Relaxed structures from a DFT study of one Nb atom on free-standing monolayer 1H-NbS2 with two S vacancies, one in each face and as close as they can be

They can include metastable forms and reference structures, such as a clean host or a free molecule. Learned potentials proposed many of the starting structures, and made any amorphous part.

A slab (Nb17S30, net moment 2 μB), relaxed in rev-vdW-DF2:
47
Lattice="13.3287 0 0 -6.6643 11.543 0 0 0 17" pbc="T T F"
S 4.79 8.547 6.761
S -4.78 8.624 6.816
S 10.058 0.032 6.998
S 1.645 2.826 7.028
S -1.658 2.933 6.964
S 3.301 5.716 6.981
S 6.696 5.688 6.953
S -3.323 5.781 7.02
S -0.021 5.826 7.025
S 3.24 0.05 7.096
S 4.991 2.828 7.102
S 8.337 2.833 7.105
S -1.644 8.725 7.098
S 1.634 8.695 7.06
S 6.696 0.058 7.154
Nb 6.635 9.255 8.054
Nb 11.718 1.054 8.465
Nb 5.028 6.658 8.47
Nb 8.288 6.72 8.527
Nb 3.369 9.657 8.537
Nb 1.57 1.015 8.641
Nb 0.024 3.888 8.563
Nb 3.317 3.873 8.606
Nb 6.662 3.865 8.632
Nb 9.998 3.883 8.592
Nb 1.688 6.722 8.583
Nb -1.685 6.752 8.618
Nb -3.379 9.672 8.612
Nb 4.97 0.939 8.692
Nb 8.442 0.927 8.685
Nb 0.018 9.644 8.682
S 5.044 8.634 10.032
S -1.613 2.86 10.097
S 3.377 5.802 10.131
S 6.66 5.796 10.133
S 8.149 8.78 10.079
Nb 6.37 10.66 10.121
S 3.164 0.022 10.239
S 6.709 0.043 10.233
S 1.625 2.865 10.173
S 4.974 2.89 10.186
S 8.369 2.892 10.179
S 0 5.804 10.161
S 9.951 5.82 10.152
S -1.715 8.704 10.196
S 1.748 8.683 10.157
S 3.698 11.504 10.238

A slab (Nb17S30, net moment 2 μB), relaxed in rev-vdW-DF2:
47
Lattice="13.3287 0 0 -6.6643 11.543 0 0 0 17" pbc="T T F"
S -1.639 3.112 6.758
S 3.201 11.363 6.805
S 8.255 2.894 6.943
S 1.681 2.802 7.021
S -3.351 5.813 6.969
S -1.603 8.633 7.02
S 8.308 8.69 7.032
S -3.295 11.508 6.971
S 0.014 11.523 7.005
S 4.958 2.892 7.104
S 3.376 5.715 7.144
S 0.061 5.772 7.061
S 6.628 5.794 7.097
S 1.718 8.598 7.1
S 5.102 8.698 7.102
Nb 11.369 1.16 8.044
Nb 1.715 0.847 8.489
Nb 8.347 0.998 8.515
Nb 0.028 3.785 8.542
Nb 9.927 3.853 8.462
Nb 5.054 0.917 8.59
Nb 6.694 3.83 8.628
Nb -1.678 6.71 8.58
Nb 8.378 6.706 8.6
Nb -3.291 9.583 8.561
Nb 0.024 9.626 8.61
Nb 3.416 9.627 8.605
Nb 6.775 9.669 8.637
Nb 3.276 3.782 8.686
Nb 1.692 6.691 8.682
Nb 5.002 6.743 8.691
S 11.628 2.843 10.03
S 10.191 0.085 10.073
Nb 12.696 0.665 10.114
S 8.368 2.866 10.125
S 10.015 5.701 10.131
S -3.367 11.511 10.107
S 6.748 0.01 10.152
S 1.471 2.59 10.237
S 4.995 2.838 10.173
S -0.009 5.684 10.157
S 3.356 5.713 10.242
S 6.693 5.777 10.184
S -1.63 8.626 10.157
S -4.98 8.686 10.163
S 1.736 8.672 10.184
S 5.115 8.784 10.23

A slab (Nb17S30, net moment 2 μB), relaxed in rev-vdW-DF2:
47
Lattice="13.3287 0 0 -6.6643 11.543 0 0 0 17" pbc="T T F"
S 4.877 8.587 6.687
S 3.133 11.458 6.67
S 8.316 2.906 6.85
S -4.875 8.688 6.821
S 3.3 5.74 6.948
S -3.337 5.788 6.917
S 6.677 5.754 6.912
S 1.562 8.626 6.904
S 6.556 0.04 6.956
S 4.966 2.873 6.998
S -1.556 3.002 6.978
S -0.021 5.734 7.041
S -1.705 8.696 6.979
S 1.619 2.819 7.145
S 3.094 0.091 7.179
Nb 11.387 0.914 8.069
Nb 6.58 9.428 8.111
Nb 8.328 1.002 8.427
Nb 9.927 3.851 8.404
Nb 5.011 6.778 8.422
Nb 3.268 9.582 8.356
Nb 6.692 3.847 8.493
Nb 1.677 6.748 8.52
Nb -1.705 6.768 8.544
Nb 8.309 6.775 8.457
Nb -0.033 9.652 8.522
Nb 4.997 0.981 8.598
Nb 3.344 3.876 8.575
Nb -3.339 9.635 8.581
Nb 0.092 3.897 8.712
Nb 1.61 1.109 8.912
S -0.666 1.895 10.048
S 8.398 2.884 10.034
S 9.969 5.729 10.033
S 6.666 5.802 10.003
S 1.705 8.706 10.032
S 5.004 8.69 9.979
S 8.147 8.832 9.982
S 3.361 11.498 9.978
S 6.717 0.045 10.078
S 5.061 2.931 10.106
S 3.395 5.856 10.061
S -1.676 8.687 10.132
Nb 5.755 11.017 10.07
S 3.302 0.032 10.236
S -0.004 5.834 10.152
S 1.888 3.086 10.33

A slab (Nb17S30, net moment 2 μB), relaxed in rev-vdW-DF2:
47
Lattice="13.3287 0 0 -6.6643 11.543 0 0 0 17" pbc="T T F"
S 8.138 2.672 6.53
S -3.269 6.043 6.547
S 4.596 8.487 6.563
S 6.601 5.71 6.657
S -0.051 11.423 6.848
S 4.933 2.83 6.892
S 3.195 5.63 6.886
S 1.51 8.531 6.91
S -4.936 8.841 6.859
S -1.738 8.742 6.961
S 0 5.556 7.089
S 3.171 0.084 7.2
S 1.574 2.632 7.321
S -1.605 2.964 7.34
S 4.447 11.508 7.618
Nb 9.635 4.023 7.725
Nb 6.298 9.545 7.806
Nb 8.22 6.733 8.131
Nb 8.286 0.769 8.327
Nb 6.69 3.793 8.311
Nb 4.967 6.682 8.261
Nb -1.696 6.76 8.413
Nb 3.121 9.495 8.425
Nb 5.079 0.984 8.517
Nb 1.655 6.646 8.543
Nb -0.009 9.6 8.523
Nb 3.401 3.839 8.558
Nb -3.291 9.702 8.634
Nb 0.132 3.757 8.945
Nb 1.707 0.911 9.1
Nb 10.852 1.886 9.266
S 8.633 2.845 9.732
S 9.876 5.706 9.679
S 6.721 5.826 9.794
S 4.966 8.614 9.814
S -5.504 9.951 9.813
Nb 5.548 10.978 9.858
S 6.772 0.031 10.025
S 5.216 2.937 10.03
S 3.442 5.812 10.025
S -1.702 8.604 10.089
S 1.635 8.582 10.093
S -0.094 5.794 10.184
S 3.636 0.072 10.293
S 3.135 11.367 10.285
S 2.08 3.02 10.391
S -0.396 1.735 10.47

A slab (Nb17S30, net moment 2 μB), relaxed in rev-vdW-DF2:
47
Lattice="13.3287 0 0 -6.6643 11.543 0 0 0 17" pbc="T T F"
S 2.835 11.29 6.571
S 8.125 2.876 6.711
S -3.328 6.037 6.872
S -0.171 11.507 7.003
S 4.954 2.946 7.085
S 3.318 5.79 7.145
S 6.597 5.911 7.052
S 1.551 8.496 7.056
S -1.75 8.723 7.117
S 5.14 9.174 7.104
S 3.278 0.029 7.193
S -0.036 5.648 7.194
S -5.092 8.866 7.235
S 1.695 2.821 7.255
S 11.741 2.689 7.4
Nb 11.4 0.264 7.792
Nb 9.713 3.971 8.039
Nb 8.275 0.952 8.364
Nb 6.681 3.913 8.547
Nb -1.688 6.782 8.632
Nb 8.298 6.796 8.599
Nb 4.98 6.877 8.644
Nb 3.159 9.47 8.571
Nb -0.042 9.626 8.635
Nb 5.045 1.047 8.661
Nb 3.382 3.88 8.74
Nb 1.653 6.697 8.728
Nb -3.355 9.667 8.779
Nb 1.909 0.998 8.905
Nb 0.135 3.811 8.881
Nb 6.682 9.672 8.961
S -0.294 0.515 9.713
Nb 10.966 2.16 9.702
S 3.316 11.519 9.867
S 8.577 2.876 9.984
S 10.003 5.62 9.994
S 6.78 0.065 10.115
S 6.663 5.81 10.138
S 5.151 2.963 10.218
S 3.4 5.831 10.243
S 1.601 8.648 10.243
S -0.09 5.75 10.292
S -1.649 8.65 10.253
S 4.912 8.709 10.304
S 3.495 0.053 10.392
S 1.783 2.966 10.429
S -4.98 8.629 10.357

A slab (Nb17S30, net moment 2 μB), relaxed in rev-vdW-DF2:
47
Lattice="13.3287 0 0 -6.6643 11.543 0 0 0 17" pbc="T T F"
S 6.598 0.017 6.849
S -1.453 2.593 6.763
S 8.343 2.851 6.819
S 0.016 5.689 6.841
S 9.98 5.714 6.767
S 6.646 5.792 6.814
S 1.637 8.645 6.839
S -1.735 8.679 6.802
S 4.995 8.707 6.826
S 8.225 8.795 6.761
S 3.134 0.098 6.921
Nb 0.616 0.696 6.879
S 4.973 2.88 6.866
S 3.326 5.721 6.871
S 3.38 11.513 6.902
S 1.706 2.859 6.967
Nb 10.081 3.77 8.314
Nb -1.679 6.71 8.316
Nb 8.334 6.773 8.308
Nb 8.3 0.947 8.408
Nb 6.649 3.843 8.367
Nb 1.682 6.723 8.416
Nb 4.969 6.74 8.394
Nb -3.404 9.636 8.388
Nb -0.03 9.625 8.382
Nb 3.308 9.579 8.437
Nb 6.57 9.677 8.36
Nb 11.608 0.87 8.536
Nb 4.985 1.008 8.472
Nb -0.017 3.799 8.463
Nb 3.409 3.861 8.529
Nb 1.965 1.173 8.946
S 9.961 5.718 9.843
S 8.377 2.908 9.896
S -0.051 5.782 9.94
S 6.708 5.808 9.897
S -1.718 8.607 9.903
S 8.24 8.714 9.904
S 11.663 2.82 10.001
S 5.085 2.903 10.045
S 3.362 5.829 10.016
S 1.607 8.652 9.975
S 5.038 8.708 9.974
S -0.005 11.532 9.977
S 3.293 11.515 10.037
S 1.655 3.123 10.239
S -3.196 11.373 10.185

A slab (Nb17S30, net moment 2 μB), relaxed in rev-vdW-DF2:
47
Lattice="13.3287 0 0 -6.6643 11.543 0 0 0 17" pbc="T T F"
S 8.081 2.725 6.149
S -3.297 5.999 6.266
S 3.374 11.417 6.329
S 6.607 5.757 6.435
S -0.038 11.459 6.429
S 4.866 2.813 6.499
S -1.637 8.649 6.52
S 1.691 8.556 6.544
S 5.039 8.61 6.503
S 8.27 8.699 6.503
S 3.282 5.681 6.555
S -3.455 11.521 6.565
S 0.033 5.598 6.734
S 1.536 2.735 6.761
S -1.627 2.889 7.147
Nb 9.588 3.985 7.41
Nb 11.781 0.541 7.744
Nb 8.324 0.867 7.885
Nb 6.578 3.806 7.951
Nb 8.29 6.685 7.993
Nb 5.038 0.894 8.058
Nb -1.663 6.74 8.077
Nb 4.973 6.651 8.074
Nb 6.636 9.535 8.102
Nb -3.332 9.571 8.095
Nb 0.057 9.608 8.074
Nb 3.382 9.552 8.062
Nb 3.319 3.812 8.166
Nb 1.741 6.693 8.183
Nb 1.734 0.845 8.254
Nb 0.096 3.804 8.573
S 8.386 2.854 9.391
S 10.02 5.547 9.408
Nb 10.792 2.462 9.467
S 6.781 0.02 9.584
S 10.221 0.07 9.562
S 5.066 2.819 9.619
S 6.684 5.693 9.57
S -1.633 8.629 9.644
S 8.314 8.587 9.631
S 3.391 5.719 9.725
S 5.047 8.605 9.654
S 1.717 8.675 9.668
S -3.261 11.457 9.712
S 0.002 5.918 9.797
S 1.871 2.671 9.858
S -0.914 3.213 10.851
